Relaxed crystal structures

Fe6AlSn (P4/mmm), relaxed in r2SCAN:
{"group": "P4/mmm", "cell": {"a": 3.92, "c": 6.76}, "sites": [["Fe", "1a", 0, 0, 0], ["Fe", "1d", 0.5, 0.5, 0.5], ["Fe", "4i", 0, 0.5, 0.2638], ["Al", "1b", 0, 0, 0.5], ["Sn", "1c", 0.5, 0.5, 0]]}

TbFeAl (Amm2), relaxed in r2SCAN:
{"group": "Amm2", "cell": {"a": 8.648, "b": 5.474, "c": 9.447}, "sites": [["Tb", "4c", 0.1839, 0, 0], ["Tb", "4c", 0.3029, 0, 0.3319], ["Fe", "4c", 0.241, 0, 0.672], ["Fe", "4d", 0, 0.2291, 0.7526], ["Al", "2a", 0, 0, 0.5052], ["Al", "2b", 0.5, 0, 0.8324], ["Al", "4e", 0.5, 0.2458, 0.5851]]}
